Relaxed structures: TiN(001) on Sr2TiO4(001) (K2NiF4 structure)

The metal film is strained to fit the substrate, and the learned potential PET-MAD placed it. DFT then relaxed the substrate's upper half and the film's two nearest planes, with the rest of the film rigid.

The substrate's slab alone (40 O, 20 Sr and 10 Ti atoms), relaxed in r2SCAN+rVV10:
70
Lattice="3.875 7.7499 0 -7.7499 3.875 0 0 0 30.3741" pbc="T T F"
O 0.001 0.003 5.5
O -3.874 3.878 5.5
O 0.001 3.878 5.5
O -3.874 7.753 5.5
O 0.001 7.753 5.5
Sr -1.941 1.934 5.659
Sr -5.816 5.809 5.659
Sr -1.941 5.809 5.659
Sr 1.934 5.809 5.659
Sr -1.941 9.684 5.659
Ti -3.876 3.873 7.447
Ti -0.001 3.873 7.447
Ti -3.876 7.748 7.447
Ti -0.001 7.748 7.447
Ti 3.874 7.748 7.447
O -0.004 1.936 7.457
O -5.814 3.872 7.456
O -1.939 3.872 7.456
O 1.936 3.872 7.456
O -3.879 5.811 7.457
O -0.004 5.811 7.457
O -1.939 7.747 7.456
O 1.936 7.747 7.456
O -3.879 9.686 7.457
O -0.004 9.686 7.457
Sr -1.937 1.938 9.307
Sr -5.812 5.812 9.307
Sr -1.938 5.812 9.307
Sr 1.938 5.813 9.307
Sr -1.937 9.687 9.307
O 0 0 9.466
O -3.875 3.875 9.466
O 0 3.875 9.466
O -3.875 7.75 9.466
O 0 7.75 9.466
O -1.938 1.938 11.768
O -5.812 5.813 11.768
O -1.938 5.813 11.768
O 1.937 5.813 11.768
O -1.938 9.688 11.768
Sr 0 0 11.917
Sr -3.875 3.875 11.917
Sr 0 3.875 11.917
Sr -3.875 7.75 11.917
Sr 0 7.75 11.917
O -3.875 1.938 13.768
Ti -1.937 1.937 13.778
O 0 1.938 13.768
O -5.813 3.876 13.768
O -1.938 3.876 13.768
O 1.937 3.875 13.768
Ti -5.812 5.812 13.778
O -3.875 5.813 13.768
Ti -1.937 5.812 13.778
O 0 5.813 13.768
Ti 1.938 5.812 13.778
O -1.938 7.75 13.768
O 1.937 7.75 13.768
O -3.875 9.688 13.768
Ti -1.937 9.687 13.778
Sr 0 -0.001 15.554
Sr -3.875 3.874 15.554
Sr 0 3.874 15.554
Sr -3.875 7.749 15.554
Sr 0 7.749 15.554
O -1.938 1.939 15.723
O -5.813 5.814 15.723
O -1.938 5.814 15.723
O 1.937 5.814 15.723
O -1.938 9.689 15.723

The strained film alone (32 N and 32 Ti atoms), relaxed in r2SCAN+rVV10:
64
Lattice="3.875 7.7499 0 -7.7499 3.875 0 0 0 30.3741" pbc="T T F"
N -0.47 2.461 17.963
N -4.345 4.399 17.963
N -1.439 5.367 17.963
N 1.467 6.336 17.963
N -5.314 7.305 17.963
N -2.408 8.274 17.963
N 0.498 9.242 17.963
N -3.377 11.18 17.963
Ti -2.408 3.429 18.11
Ti 0.498 4.398 18.11
Ti -6.283 5.367 18.11
Ti -3.377 6.336 18.11
Ti -0.471 7.304 18.11
Ti 2.436 8.273 18.11
Ti -4.346 9.242 18.11
Ti -1.439 10.211 18.11
Ti -0.471 2.461 20.105
N -2.408 3.43 20.066
Ti -4.346 4.398 20.105
N 0.498 4.398 20.066
N -6.283 5.367 20.066
Ti -1.439 5.367 20.105
N -3.377 6.336 20.066
Ti 1.467 6.336 20.105
Ti -5.314 7.305 20.105
N -0.471 7.305 20.066
Ti -2.408 8.273 20.105
N 2.436 8.273 20.066
N -4.346 9.242 20.066
Ti 0.498 9.242 20.105
N -1.439 10.211 20.066
Ti -3.377 11.18 20.105
N -0.471 2.46 22.17
Ti -2.409 3.429 22.17
N -4.346 4.398 22.17
Ti 0.497 4.398 22.17
Ti -6.284 5.367 22.17
N -1.44 5.367 22.17
Ti -3.378 6.335 22.17
N 1.466 6.335 22.17
N -5.315 7.304 22.17
Ti -0.471 7.304 22.17
N -2.409 8.273 22.17
Ti 2.435 8.273 22.17
Ti -4.346 9.242 22.17
N 0.497 9.242 22.17
Ti -1.44 10.21 22.17
N -3.378 11.179 22.17
Ti -0.471 2.46 24.282
N -2.409 3.429 24.282
Ti -4.346 4.398 24.282
N 0.497 4.398 24.282
N -6.284 5.367 24.282
Ti -1.44 5.367 24.282
N -3.378 6.335 24.282
Ti 1.466 6.335 24.282
Ti -5.315 7.304 24.282
N -0.471 7.304 24.282
Ti -2.409 8.273 24.282
N 2.435 8.273 24.282
N -4.346 9.242 24.282
Ti 0.497 9.242 24.282
N -1.44 10.21 24.282
Ti -3.378 11.179 24.282
